Relaxed structures from a DFT study of Zn on Ge's site at the 30° Shockley partial in Ge (Fd-3m)

They can include metastable forms and reference structures, such as a clean host or a free molecule. Learned potentials proposed many of the starting structures, and made any amorphous part.

The defect in the dipole's cell (Ge575Zn, charge -2), relaxed in r2SCAN:
576
Lattice="21.4749 -19.7064 0.976 20.3655 19.7064 -0.8394 0 0 16.0607" pbc="T T T"
Ge 12.507 9.424 -0.337
Ge 28.77 10.252 -0.281
Ge 17.222 6.146 -0.163
Ge 26.493 6.962 -0.192
Ge 26.469 9.411 -0.199
Ge 14.847 10.243 -0.214
Ge 14.866 12.714 -0.189
Ge 21.944 2.858 -0.055
Ge 17.279 3.687 -0.095
Ge 24.247 3.683 -0.083
Ge 24.187 6.137 -0.138
Ge 19.545 6.96 -0.135
Ge 19.521 9.419 -0.149
Ge 21.842 10.235 -0.145
Ge 21.849 12.694 -0.113
Ge 17.209 13.521 -0.121
Ge 24.165 13.514 -0.142
Ge 24.204 15.971 -0.074
Ge 17.275 15.985 -0.041
Ge 19.616 16.805 -0.019
Ge 19.748 -0.417 0.084
Ge 15.2 0.403 0.071
Ge 22.048 0.402 0.06
Ge 12.934 -0.43 0.153
Ge 12.969 -2.901 0.286
Ge 26.909 -2.874 0.259
Ge 29.375 -6.948 0.423
Zn 31.693 -3.577 0.404
Ge 10.746 -6.303 0.46
Ge 31.672 -6.008 0.523
Ge 10.74 -3.896 0.459
Ge 8.409 -7.024 0.585
Ge 6.14 -2.896 0.703
Ge 33.974 -2.849 0.918
Ge 6.2 -0.41 0.879
Ge 3.944 0.428 0.978
Ge 41.287 -0.427 1.114
Ge 39.001 0.413 1.176
Ge 4.23 2.887 1.203
Ge 6.6 3.69 1.282
Ge 34.301 -0.42 1.378
Ge 6.648 6.157 1.367
Ge 34.558 3.761 1.497
Ge 34.582 6.199 1.54
Ge 8.996 6.947 1.579
Ge 11.352 10.276 1.649
Ge 32.256 2.976 1.718
Ge 13.71 6.136 1.746
Ge 29.956 7.007 1.67
Ge 29.942 9.446 1.694
Ge 9.598 -0.653 1.794
Ge 11.433 2.811 1.753
Ge 13.755 3.671 1.831
Ge 27.664 6.152 1.803
Ge 16.039 6.962 1.828
Ge 16.023 9.426 1.807
Ge 25.312 10.228 1.819
Ge 25.311 12.678 1.845
Ge 18.459 2.862 1.937
Ge 25.42 2.861 1.923
Ge 20.772 3.68 1.941
Ge 27.713 3.699 1.855
Ge 20.711 6.137 1.882
Ge 23.025 6.955 1.871
Ge 23 9.409 1.858
Ge 18.354 10.24 1.856
Ge 18.368 12.703 1.888
Ge 20.697 13.518 1.905
Ge 30.087 -0.429 2.022
Ge 25.56 0.404 2.011
Ge 20.752 15.978 1.98
Ge 23.074 16.806 1.959
Ge 16.288 -0.421 2.133
Ge 23.258 -0.419 2.057
Ge 11.748 0.384 2.133
Ge 18.587 0.407 2.09
Ge 18.76 -16.82 2.195
Ge 21.082 -15.987 2.173
Ge 21.137 -13.528 2.248
Ge 21.071 -3.689 2.206
Ge 16.421 -2.877 2.224
Ge 23.385 -2.874 2.208
Ge 16.522 -12.69 2.306
Ge 23.463 -12.707 2.263
Ge 16.525 -10.239 2.332
Ge 23.484 -10.244 2.295
Ge 18.836 -9.42 2.292
Ge 25.813 -9.426 2.339
Ge 18.816 -6.965 2.278
Ge 25.816 -6.96 2.319
Ge 14.172 -6.166 2.346
Ge 21.129 -6.146 2.266
Ge 14.129 -3.712 2.291
Ge 28.114 -3.653 2.328
Ge 30.45 -2.859 2.303
Ge 32.246 0.613 2.341
Ge 28.142 -6.127 2.383
Ge 9.581 -3.01 2.433
Ge 30.496 -10.274 2.504
Ge 11.894 -9.462 2.456
Ge 11.881 -7.023 2.48
Ge 32.825 -6.952 2.532
Ge 7.253 -6.218 2.612
Ge 7.276 -3.779 2.656
Ge 35.174 -6.151 2.782
Ge 35.251 -3.676 2.848
Ge 7.576 0.375 2.803
Ge 37.612 -2.901 2.966
Ge 2.828 -0.426 2.979
Ge 0.543 0.415 3.041
Ge 37.892 -0.439 3.184
Ge 35.642 0.415 3.285
Ge 7.8 2.824 3.271
Ge 35.699 2.892 3.456
Ge 10.175 6.082 3.623
Ge 33.427 7.009 3.566
Ge 10.171 3.586 3.686
Ge 31.096 3.878 3.687
Ge 31.091 6.284 3.69
Ge 12.513 6.935 3.729
Ge 12.514 9.417 3.679
Ge 28.787 10.235 3.733
Ge 26.504 6.968 3.82
Ge 26.476 9.418 3.815
Ge 14.848 10.246 3.804
Ge 14.863 12.72 3.822
Ge 14.949 2.853 3.883
Ge 28.863 2.893 3.867
Ge 17.271 3.68 3.923
Ge 24.255 3.681 3.928
Ge 17.215 6.14 3.853
Ge 24.198 6.137 3.875
Ge 19.539 6.957 3.881
Ge 19.521 9.417 3.865
Ge 21.842 10.235 3.869
Ge 21.856 12.695 3.899
Ge 17.207 13.518 3.902
Ge 24.175 13.515 3.871
Ge 24.224 15.975 3.936
Ge 28.909 0.426 3.982
Ge 21.951 2.86 3.958
Ge 17.277 15.98 3.989
Ge 19.611 16.806 4.009
Ge 19.796 -0.415 4.086
Ge 26.646 -0.417 4.075
Ge 15.074 0.401 4.12
Ge 22.096 0.405 4.061
Ge 22.216 -16.818 4.173
Ge 17.634 -15.977 4.228
Ge 24.556 -15.986 4.195
Ge 17.595 -3.697 4.23
Ge 24.554 -3.692 4.248
Ge 19.897 -2.871 4.202
Ge 12.766 -0.456 4.231
Ge 17.672 -13.522 4.294
Ge 24.62 -13.524 4.274
Ge 19.986 -12.7 4.265
Ge 26.96 -12.709 4.339
Ge 19.995 -10.242 4.296
Ge 15.366 -9.423 4.349
Ge 22.314 -9.424 4.298
Ge 15.346 -6.973 4.341
Ge 22.298 -6.965 4.284
Ge 17.652 -6.151 4.286
Ge 24.62 -6.151 4.307
Ge 12.97 -2.903 4.308
Ge 26.867 -2.869 4.274
Ge 13.067 -10.267 4.432
Ge 26.991 -10.238 4.362
Ge 29.344 -6.933 4.423
Ge 31.662 -3.574 4.434
Ge 29.33 -9.419 4.482
Ge 10.699 -6.174 4.484
Ge 31.686 -6.076 4.516
Ge 10.683 -3.711 4.491
Ge 8.406 -7.024 4.601
Ge 6.184 -2.925 4.709
Ge 6.398 -0.458 4.825
Ge 34.068 -2.867 4.863
Ge 4.096 0.408 4.943
Ge 32.309 0.628 4.909
Ge 41.228 -0.426 5.178
Ge 4.253 2.878 5.206
Ge 34.447 -0.431 5.255
Ge 38.943 0.413 5.251
Ge 6.615 3.682 5.276
Ge 6.658 6.153 5.371
Ge 34.58 3.776 5.481
Ge 32.287 2.979 5.594
Ge 34.588 6.211 5.551
Ge 9.003 6.946 5.588
Ge 29.951 7.014 5.737
Ge 29.941 9.451 5.737
Ge 11.348 10.279 5.653
Ge 11.403 2.792 5.783
Ge 13.701 6.121 5.768
Ge 27.656 6.161 5.829
Ge 16.032 6.952 5.845
Ge 16.023 9.419 5.82
Ge 25.31 10.226 5.833
Ge 30.26 -0.375 5.91
Ge 18.463 2.863 5.949
Ge 25.412 2.866 5.948
Ge 13.738 3.65 5.854
Ge 27.702 3.71 5.868
Ge 20.714 6.137 5.894
Ge 23.027 6.954 5.881
Ge 22.999 9.408 5.871
Ge 18.356 10.232 5.871
Ge 18.375 12.694 5.901
Ge 25.306 12.675 5.866
Ge 20.703 13.516 5.917
Ge 20.774 3.681 5.952
Ge 20.765 15.975 5.992
Ge 23.089 16.808 5.967
Ge 16.325 -0.424 6.096
Ge 23.226 -0.419 6.106
Ge 18.614 0.408 6.07
Ge 25.517 0.409 6.076
Ge 18.752 -16.819 6.22
Ge 21.076 -15.984 6.197
Ge 21.06 -3.69 6.228
Ge 16.425 -2.88 6.229
Ge 23.368 -2.874 6.231
Ge 21.133 -13.525 6.267
Ge 16.528 -12.685 6.316
Ge 23.46 -12.7 6.282
Ge 16.526 -10.236 6.347
Ge 23.484 -10.237 6.31
Ge 18.837 -9.419 6.309
Ge 18.812 -6.965 6.298
Ge 25.812 -6.953 6.332
Ge 21.125 -6.147 6.284
Ge 14.133 -3.715 6.311
Ge 28.106 -3.655 6.318
Ge 11.573 0.357 6.257
Ge 11.895 -9.465 6.443
Ge 25.816 -9.42 6.357
Ge 11.886 -7.029 6.442
Ge 14.178 -6.169 6.354
Ge 28.147 -6.128 6.404
Ge 30.45 -2.812 6.385
Ge 30.495 -10.272 6.52
Ge 32.83 -6.939 6.578
Ge 7.247 -6.224 6.633
Ge 9.549 -2.999 6.582
Ge 7.255 -3.787 6.704
Ge 35.178 -6.155 6.807
Ge 35.214 -3.681 6.9
Ge 2.898 -0.423 6.938
Ge 7.39 0.414 6.927
Ge 37.581 -2.89 6.977
Ge 0.613 0.417 7.013
Ge 37.737 -0.419 7.242
Ge 9.528 -0.647 7.258
Ge 7.763 2.848 7.304
Ge 35.431 0.442 7.359
Ge 35.65 2.91 7.475
Ge 10.166 6.089 7.643
Ge 33.429 7.01 7.582
Ge 10.153 3.594 7.707
Ge 31.155 3.694 7.686
Ge 31.136 6.158 7.696
Ge 12.506 6.943 7.742
Ge 12.51 9.428 7.693
Ge 28.77 10.253 7.749
Ge 26.489 6.969 7.838
Ge 26.468 9.416 7.832
Ge 14.851 10.24 7.816
Ge 14.871 12.712 7.842
Ge 29.078 0.441 7.938
Ge 14.966 2.847 7.894
Ge 28.865 2.889 7.868
Ge 17.279 3.686 7.935
Ge 24.243 3.686 7.946
Ge 17.224 6.145 7.868
Ge 24.185 6.14 7.893
Ge 19.546 6.958 7.896
Ge 19.524 9.417 7.882
Ge 21.844 10.233 7.885
Ge 21.851 12.692 7.917
Ge 17.214 13.518 7.909
Ge 24.167 13.513 7.889
Ge 21.94 2.86 7.975
Ge 17.273 15.98 7.991
Ge 24.21 15.971 7.956
Ge 19.616 16.806 8.012
Ge 19.744 -0.417 8.114
Ge 26.767 -0.412 8.054
Ge 15.201 0.4 8.101
Ge 22.041 0.404 8.089
Ge 22.234 -16.817 8.181
Ge 17.609 -15.986 8.248
Ge 24.571 -15.987 8.2
Ge 17.58 -3.694 8.249
Ge 19.88 -2.872 8.22
Ge 12.935 -0.431 8.183
Ge 17.659 -13.526 8.312
Ge 24.627 -13.525 8.282
Ge 19.978 -12.704 8.283
Ge 26.967 -12.718 8.35
Ge 19.995 -10.244 8.312
Ge 22.315 -9.423 8.315
Ge 22.302 -6.963 8.298
Ge 17.639 -6.15 8.304
Ge 24.625 -6.147 8.325
Ge 24.568 -3.685 8.253
Ge 12.969 -2.902 8.316
Ge 26.894 -2.867 8.29
Ge 13.048 -10.249 8.449
Ge 26.991 -10.244 8.377
Ge 15.359 -9.43 8.366
Ge 15.333 -6.979 8.36
Ge 29.328 -9.425 8.5
Ge 29.33 -6.938 8.452
Ge 10.747 -6.303 8.49
Ge 10.741 -3.896 8.489
Ge 31.658 -3.587 8.489
Ge 8.409 -7.023 8.615
Ge 31.669 -6.085 8.556
Ge 6.145 -2.896 8.733
Ge 34.035 -2.841 8.917
Ge 6.202 -0.41 8.909
Ge 3.947 0.429 9.009
Ge 41.288 -0.426 9.145
Ge 39.002 0.413 9.208
Ge 4.232 2.888 9.234
Ge 6.601 3.691 9.312
Ge 34.259 -0.391 9.387
Ge 6.648 6.159 9.399
Ge 34.559 3.763 9.528
Ge 34.581 6.202 9.57
Ge 8.997 6.946 9.61
Ge 32.253 2.992 9.747
Ge 29.955 7.008 9.7
Ge 29.941 9.447 9.725
Ge 11.348 10.277 9.673
Ge 9.599 -0.654 9.825
Ge 11.434 2.81 9.783
Ge 13.713 6.13 9.773
Ge 27.661 6.158 9.83
Ge 16.025 9.426 9.839
Ge 13.757 3.666 9.858
Ge 27.706 3.706 9.881
Ge 20.711 6.137 9.914
Ge 16.039 6.961 9.858
Ge 23.025 6.955 9.902
Ge 23 9.41 9.89
Ge 18.356 10.238 9.885
Ge 25.311 10.229 9.85
Ge 18.37 12.7 9.921
Ge 25.311 12.679 9.877
Ge 20.698 13.518 9.934
Ge 30.085 -0.399 10.04
Ge 25.55 0.408 10.041
Ge 18.458 2.862 9.968
Ge 25.415 2.864 9.952
Ge 20.77 3.68 9.972
Ge 20.758 15.977 10.007
Ge 23.079 16.807 9.986
Ge 23.25 -0.417 10.084
Ge 18.586 0.407 10.121
Ge 18.759 -16.82 10.226
Ge 21.082 -15.987 10.204
Ge 21.064 -3.69 10.234
Ge 23.374 -2.873 10.237
Ge 16.287 -0.422 10.164
Ge 11.748 0.383 10.163
Ge 21.137 -13.527 10.278
Ge 16.522 -12.69 10.337
Ge 23.463 -12.706 10.294
Ge 23.483 -10.244 10.325
Ge 18.835 -9.421 10.322
Ge 18.814 -6.966 10.309
Ge 21.127 -6.147 10.297
Ge 14.127 -3.712 10.322
Ge 28.085 -3.672 10.347
Ge 16.419 -2.878 10.256
Ge 16.524 -10.239 10.362
Ge 25.813 -9.427 10.374
Ge 25.804 -6.962 10.352
Ge 14.172 -6.166 10.377
Ge 28.134 -6.14 10.437
Ge 30.414 -2.826 10.427
Ge 32.235 0.637 10.393
Ge 30.493 -10.272 10.543
Ge 11.894 -9.461 10.487
Ge 11.881 -7.022 10.511
Ge 9.582 -3.011 10.464
Ge 32.832 -6.939 10.614
Ge 7.254 -6.218 10.643
Ge 7.278 -3.779 10.687
Ge 35.186 -6.161 10.819
Ge 7.577 0.375 10.833
Ge 35.221 -3.693 10.922
Ge 37.598 -2.901 10.986
Ge 2.828 -0.426 11.009
Ge 0.543 0.415 11.072
Ge 37.885 -0.441 11.211
Ge 35.624 0.389 11.32
Ge 7.8 2.823 11.301
Ge 35.691 2.877 11.483
Ge 33.426 7.009 11.598
Ge 10.171 3.585 11.715
Ge 31.095 3.879 11.722
Ge 10.175 6.081 11.654
Ge 31.089 6.286 11.721
Ge 12.514 6.931 11.75
Ge 12.515 9.411 11.705
Ge 26.476 9.418 11.846
Ge 14.847 10.246 11.833
Ge 28.787 10.235 11.764
Ge 14.949 2.853 11.914
Ge 28.859 2.896 11.884
Ge 17.215 6.14 11.884
Ge 24.198 6.138 11.906
Ge 19.539 6.957 11.912
Ge 26.504 6.967 11.851
Ge 19.521 9.417 11.897
Ge 21.842 10.236 11.9
Ge 14.86 12.721 11.874
Ge 21.856 12.695 11.93
Ge 17.206 13.519 11.931
Ge 24.175 13.516 11.901
Ge 28.895 0.433 12.012
Ge 21.951 2.86 11.988
Ge 17.271 3.68 11.953
Ge 24.255 3.681 11.96
Ge 17.275 15.982 12.013
Ge 24.225 15.975 11.966
Ge 19.61 16.805 12.028
Ge 19.796 -0.414 12.117
Ge 26.635 -0.417 12.099
Ge 22.095 0.405 12.094
Ge 22.217 -16.818 12.203
Ge 24.557 -15.986 12.226
Ge 19.897 -2.871 12.233
Ge 15.074 0.401 12.151
Ge 17.627 -15.985 12.259
Ge 17.668 -13.527 12.325
Ge 24.619 -13.524 12.305
Ge 19.983 -12.704 12.296
Ge 19.993 -10.245 12.326
Ge 22.313 -9.426 12.33
Ge 22.297 -6.967 12.314
Ge 17.651 -6.151 12.318
Ge 24.619 -6.152 12.346
Ge 17.595 -3.696 12.262
Ge 24.554 -3.693 12.265
Ge 12.97 -2.904 12.34
Ge 26.864 -2.868 12.314
Ge 12.766 -0.456 12.263
Ge 26.959 -12.71 12.371
Ge 26.989 -10.239 12.397
Ge 15.366 -9.423 12.38
Ge 15.346 -6.973 12.372
Ge 13.066 -10.266 12.462
Ge 29.328 -9.422 12.522
Ge 29.34 -6.937 12.478
Ge 10.698 -6.174 12.516
Ge 10.683 -3.711 12.523
Ge 31.64 -3.577 12.529
Ge 8.405 -7.024 12.632
Ge 31.679 -6.079 12.591
Ge 6.184 -2.925 12.739
Ge 34.054 -2.876 12.941
Ge 6.398 -0.458 12.855
Ge 4.095 0.407 12.972
Ge 32.288 0.621 12.962
Ge 41.223 -0.428 13.204
Ge 4.252 2.876 13.237
Ge 34.431 -0.436 13.301
Ge 38.936 0.41 13.283
Ge 6.613 3.68 13.306
Ge 6.657 6.15 13.402
Ge 34.578 3.771 13.511
Ge 32.284 2.975 13.629
Ge 34.588 6.207 13.58
Ge 9.001 6.944 13.618
Ge 11.354 10.266 13.675
Ge 11.402 2.793 13.813
Ge 13.699 6.123 13.797
Ge 29.952 7.013 13.769
Ge 29.941 9.45 13.768
Ge 30.227 -0.401 13.918
Ge 13.737 3.652 13.882
Ge 27.706 3.702 13.898
Ge 20.714 6.137 13.925
Ge 27.659 6.155 13.856
Ge 16.031 6.953 13.874
Ge 23.027 6.954 13.912
Ge 16.02 9.42 13.852
Ge 22.999 9.408 13.903
Ge 18.353 10.235 13.901
Ge 25.31 10.224 13.865
Ge 18.372 12.698 13.933
Ge 25.305 12.674 13.897
Ge 20.701 13.517 13.946
Ge 18.463 2.863 13.98
Ge 25.414 2.862 13.978
Ge 20.775 3.681 13.984
Ge 20.76 15.977 14.018
Ge 23.085 16.808 13.995
Ge 16.326 -0.422 14.128
Ge 23.23 -0.42 14.136
Ge 18.615 0.408 14.102
Ge 25.522 0.407 14.113
Ge 18.749 -16.822 14.25
Ge 21.074 -15.986 14.227
Ge 21.132 -13.526 14.297
Ge 16.527 -12.686 14.347
Ge 23.458 -12.701 14.313
Ge 23.485 -10.238 14.341
Ge 18.837 -9.419 14.34
Ge 18.814 -6.965 14.329
Ge 21.126 -6.147 14.316
Ge 14.135 -3.715 14.343
Ge 21.068 -3.69 14.255
Ge 28.127 -3.636 14.333
Ge 16.426 -2.878 14.261
Ge 23.379 -2.875 14.26
Ge 11.573 0.357 14.287
Ge 16.526 -10.237 14.377
Ge 25.815 -9.419 14.392
Ge 25.823 -6.95 14.368
Ge 14.178 -6.169 14.385
Ge 11.895 -9.466 14.474
Ge 11.886 -7.029 14.473
Ge 28.153 -6.116 14.458
Ge 30.45 -2.791 14.493
Ge 30.496 -10.277 14.559
Ge 9.547 -2.999 14.614
Ge 32.815 -6.966 14.656
Ge 7.246 -6.224 14.664
Ge 7.253 -3.788 14.735
Ge 35.161 -6.146 14.845
Ge 35.218 -3.67 14.99
Ge 37.582 -2.895 14.997
Ge 2.895 -0.424 14.967
Ge 0.608 0.414 15.041
Ge 7.39 0.413 14.958
Ge 9.527 -0.647 15.288
Ge 37.733 -0.424 15.273
Ge 7.763 2.847 15.335
Ge 35.429 0.441 15.404
Ge 35.652 2.906 15.504
Ge 33.43 7.008 15.612
Ge 10.152 3.594 15.737
Ge 31.155 3.691 15.722
Ge 10.165 6.088 15.673
Ge 31.138 6.154 15.727
Ge 12.505 6.942 15.773
Ge 14.965 2.852 15.925
Ge 28.866 2.879 15.9
Ge 29.092 0.434 15.976
Ge 26.779 -0.419 16.087
Ge 22.23 -16.821 16.211
Ge 24.567 -15.992 16.23
Ge 19.889 -2.873 16.25
Ge 17.608 -15.985 16.278
Ge 17.66 -13.526 16.342
Ge 24.623 -13.532 16.312
Ge 19.978 -12.703 16.313
Ge 19.996 -10.244 16.342
Ge 22.316 -9.422 16.346
Ge 22.306 -6.962 16.329
Ge 17.64 -6.15 16.334
Ge 17.587 -3.694 16.279
Ge 24.582 -3.683 16.284
Ge 26.96 -12.726 16.379
Ge 26.988 -10.256 16.407
Ge 15.36 -9.43 16.396
Ge 15.335 -6.979 16.39
Ge 24.629 -6.145 16.356
Ge 13.05 -10.25 16.478
Ge 29.315 -9.426 16.531
